Relaxed surfaces of Ti3NO (C2/m)

Miller indices refer to the conventional cell with roughly a = 5.1 Å, b = 8.9 Å, c = 5.1 Å, beta = 109.5°. A slab's termination, or an adsorbate's site, needn't be the most stable one. Unless it was free, the lattice is the bulk crystal's, which may come from another functional.

A (131) slab with Ti6O2 beyond the crystal's formula (N18O20Ti60), relaxed in r2SCAN:
98
Lattice="8.4294 0 0 4.191 12.6173 0 0 0 23.2254" pbc="T T F"
N 4.197 5.218 7.239
O 8.393 5.205 7.206
O 4.188 9.349 7.236
O 6.298 11.542 7.208
N 10.5 11.544 7.219
N 2.094 3.04 7.297
O 6.306 3.031 7.258
Ti 6.328 0.933 7.532
Ti 4.147 3.215 7.532
Ti 8.468 3.168 7.54
Ti 2.123 5.107 7.483
Ti 6.258 5.154 7.483
Ti 4.194 7.226 7.523
Ti 6.297 9.491 7.544
Ti 10.524 9.54 7.54
Ti 4.144 11.477 7.452
Ti 8.421 11.558 7.529
Ti 2.065 0.976 7.572
Ti 8.403 7.241 7.559
Ti 6.322 3.076 9.421
Ti 4.194 9.364 9.406
Ti 4.231 0.93 9.538
N 6.313 1.018 9.505
Ti 8.393 1.041 9.494
N 8.405 3.136 9.538
Ti 2.069 3.187 9.465
Ti 4.251 5.22 9.478
Ti 8.354 5.244 9.503
N 4.186 7.31 9.494
Ti 10.511 7.283 9.525
Ti 6.291 7.372 9.463
N 6.28 9.449 9.536
Ti 8.384 9.47 9.46
Ti 6.22 11.549 9.496
Ti 10.57 11.533 9.466
O 2.099 1.092 9.58
O 4.194 3.084 9.571
O 8.395 7.38 9.609
O 10.505 9.41 9.59
Ti 6.304 0.939 11.525
Ti 4.18 7.236 11.518
Ti 6.214 9.502 11.549
Ti 8.37 11.569 11.542
N 4.223 1.008 11.634
O 8.42 1.096 11.634
Ti 8.36 3.201 11.559
O 4.2 5.143 11.591
N 8.398 5.231 11.592
Ti 2.065 5.268 11.575
N 10.535 7.324 11.632
O 6.299 7.397 11.624
N 6.277 11.532 11.593
O 10.512 11.46 11.601
Ti 2.126 0.971 11.65
Ti 4.26 3.038 11.666
Ti 6.317 5.3 11.7
Ti 8.441 7.287 11.684
Ti 10.597 9.354 11.677
Ti 4.202 11.62 11.707
O 2.092 5.147 13.645
O 6.306 9.447 13.635
O 8.417 11.476 13.617
Ti 4.267 0.995 13.722
Ti 8.369 1.019 13.748
N 4.216 3.103 13.687
O 8.426 3.155 13.654
Ti 4.227 5.198 13.731
N 6.307 5.221 13.721
Ti 8.389 5.309 13.688
Ti 10.591 7.307 13.73
N 10.531 9.407 13.69
N 4.196 11.546 13.731
Ti 6.3 11.574 13.7
Ti 2.122 3.052 13.76
Ti 6.298 3.164 13.805
Ti 6.242 7.323 13.759
Ti 8.427 9.386 13.766
Ti 4.188 9.492 13.82
Ti 10.521 11.484 13.762
Ti 2.068 1.132 15.742
Ti 6.362 1.085 15.742
Ti 8.473 3.024 15.693
Ti 4.153 3.071 15.686
Ti 2.126 5.263 15.654
Ti 6.293 5.306 15.694
Ti 8.391 7.299 15.696
Ti 6.288 9.317 15.686
Ti 10.514 9.365 15.681
Ti 4.188 11.631 15.702
Ti 8.408 11.615 15.666
Ti 4.238 7.379 15.773
N 2.097 3.199 15.928
O 4.227 1.034 16.02
N 8.423 1.021 15.986
O 6.315 3.208 15.967
N 6.311 7.312 16.007
O 10.513 7.314 16.018
O 4.194 9.507 15.99

A (131) slab with Ti12O4 beyond the crystal's formula (N16O20Ti60), relaxed in r2SCAN:
96
Lattice="6.6551 0 0 -1.2866 15.9812 0 0 0 23.2254" pbc="T T F"
O 1.73 1.663 7.212
N 3.031 5.632 7.194
O 5.747 6.99 7.153
O 4.345 9.617 7.22
N 0.43 10.931 7.305
N -0.944 13.628 7.271
O 1.806 14.908 7.283
Ti 3.697 7.553 7.423
Ti 2.363 3.715 7.538
Ti 4.974 5.032 7.536
Ti 1.098 6.3 7.484
Ti -0.349 9.009 7.524
Ti 5.136 11.617 7.503
Ti 0.929 12.935 7.542
Ti -0.217 15.576 7.516
Ti 3.649 0.988 7.571
Ti 6.443 2.291 7.581
Ti 2.384 10.248 7.567
Ti 3.808 14.254 7.557
Ti 5.737 6.941 9.326
Ti 1.78 14.968 9.449
Ti 5.658 0.326 9.48
Ti 1.69 1.661 9.51
Ti 4.374 2.989 9.459
Ti 0.425 4.379 9.492
Ti 3.071 5.716 9.455
Ti 1.665 8.216 9.468
N -0.337 8.93 9.511
Ti 4.287 9.523 9.5
Ti 0.269 10.928 9.465
Ti -0.922 13.671 9.506
N 3.728 14.287 9.522
N 3.687 0.997 9.56
O 6.333 2.351 9.631
O 5.048 4.974 9.609
O 2.267 10.301 9.567
Ti 3.135 12.268 9.557
O 1.085 12.927 9.567
Ti -0.434 8.801 11.531
Ti 4.972 11.568 11.523
Ti 3.775 14.244 11.548
O 5.65 0.339 11.613
Ti 3.641 0.99 11.568
N 1.718 1.677 11.585
Ti 2.339 3.698 11.611
N 0.41 4.371 11.614
O 3.168 5.613 11.602
Ti 1.205 6.287 11.565
O 1.592 8.337 11.624
N 4.35 9.579 11.611
Ti 2.421 10.252 11.615
N 3.042 12.274 11.641
O -0.89 13.611 11.613
Ti 6.443 2.382 11.702
Ti 5.193 5.149 11.695
Ti 3.554 7.663 11.66
Ti 1.119 12.961 11.657
Ti -0.302 15.687 11.677
O -0.289 8.976 13.617
O 5.082 11.599 13.594
Ti 5.682 0.279 13.72
O 3.674 1.023 13.659
Ti 1.625 1.682 13.668
O 2.493 3.65 13.658
Ti 0.472 4.427 13.726
N 5.097 5.02 13.714
Ti 4.334 9.571 13.733
Ti 3.07 12.29 13.716
N 1.072 12.953 13.665
Ti -0.898 13.624 13.746
N -0.255 15.645 13.703
Ti 4.49 3.022 13.76
Ti 3.094 5.735 13.758
Ti 1.689 8.234 13.77
Ti 0.385 10.961 13.767
Ti 1.693 14.963 13.776
Ti 5.678 7.01 13.899
Ti 4.972 11.659 15.644
Ti 3.83 1.015 15.683
Ti 6.279 2.333 15.722
Ti 2.376 3.702 15.659
Ti 5.108 4.941 15.701
Ti 3.661 7.651 15.742
Ti -0.215 8.918 15.69
Ti 2.397 10.235 15.688
Ti 1.111 12.962 15.655
Ti 3.69 14.355 15.709
Ti -0.335 15.677 15.668
Ti 1.063 6.397 15.802
N 4.33 3.019 15.92
O 1.667 15.023 15.943
N 5.703 0.322 15.954
O 0.415 4.333 16.006
N 1.728 8.318 16.031
O 3.03 12.287 16.014
O 5.668 6.96 16.073

A (131) slab with Ti12O4 beyond the crystal's formula (N16O20Ti60), relaxed in r2SCAN:
96
Lattice="8.4294 0 0 4.191 12.6173 0 0 0 23.2254" pbc="T T F"
O 6.29 3.048 7.199
O 8.416 5.251 7.167
O 4.194 9.353 7.245
O 6.278 11.516 7.206
N 10.508 11.53 7.24
N 8.41 9.353 7.297
Ti 6.309 0.92 7.524
Ti 8.384 3.178 7.528
Ti 2.056 5.237 7.542
Ti 6.328 5.195 7.491
Ti 4.212 7.282 7.538
Ti 6.356 9.482 7.539
Ti 10.462 9.524 7.533
Ti 8.439 11.416 7.482
Ti 4.14 11.464 7.479
Ti 2.097 0.929 7.558
Ti 4.21 3.166 7.557
Ti 8.392 7.297 7.565
Ti 8.408 1.066 9.443
Ti 6.291 3.061 9.383
Ti 2.085 3.179 9.427
Ti 4.207 9.386 9.418
Ti 4.203 0.977 9.522
N 6.312 1.003 9.504
N 8.392 3.133 9.525
Ti 4.247 5.218 9.472
Ti 8.335 5.229 9.477
Ti 10.554 7.236 9.522
N 4.196 7.321 9.509
Ti 6.269 7.344 9.489
N 6.287 9.444 9.536
Ti 8.381 9.493 9.468
Ti 10.56 11.526 9.477
Ti 6.238 11.556 9.501
O 2.077 1.083 9.603
O 4.185 3.101 9.613
O 8.413 7.403 9.579
O 10.51 9.392 9.574
Ti 6.296 0.925 11.525
Ti 8.33 3.188 11.536
Ti 4.183 7.245 11.525
N 4.225 1.018 11.641
O 8.419 1.088 11.609
O 4.202 5.151 11.616
N 8.396 5.221 11.584
Ti 2.052 5.268 11.563
N 10.533 7.317 11.628
O 6.298 7.405 11.632
Ti 6.244 9.511 11.557
N 6.278 11.539 11.598
O 10.513 11.451 11.593
Ti 8.375 11.575 11.566
Ti 2.139 0.971 11.662
Ti 4.29 3.051 11.69
Ti 6.325 5.314 11.7
Ti 8.437 7.282 11.659
Ti 10.567 9.345 11.669
Ti 4.199 11.612 11.7
O 8.435 3.138 13.612
O 2.114 5.156 13.623
O 8.398 11.453 13.647
Ti 4.285 1.01 13.749
N 4.228 3.106 13.701
N 6.309 5.236 13.722
Ti 8.417 5.262 13.703
Ti 6.251 7.33 13.748
Ti 10.574 7.3 13.725
N 10.524 9.412 13.689
O 6.301 9.464 13.651
N 4.186 11.535 13.717
Ti 10.543 11.513 13.736
Ti 6.257 11.62 13.704
Ti 8.373 1.021 13.753
Ti 2.106 3.061 13.798
Ti 6.33 3.178 13.842
Ti 4.213 5.173 13.782
Ti 8.43 9.364 13.757
Ti 4.175 9.47 13.807
Ti 2.135 1.002 15.683
Ti 6.293 1.044 15.734
Ti 4.236 3.061 15.697
Ti 8.41 3.073 15.668
Ti 2.094 5.31 15.668
Ti 6.311 5.319 15.701
Ti 4.242 7.392 15.746
Ti 8.373 7.44 15.743
Ti 6.349 9.333 15.692
Ti 10.455 9.374 15.687
Ti 4.17 11.575 15.687
Ti 8.419 11.56 15.661
N 8.401 9.503 15.928
O 6.331 3.191 16.027
N 6.303 7.326 15.985
O 10.534 7.34 16.02
O 4.187 9.503 15.98
O 4.204 0.988 16.059
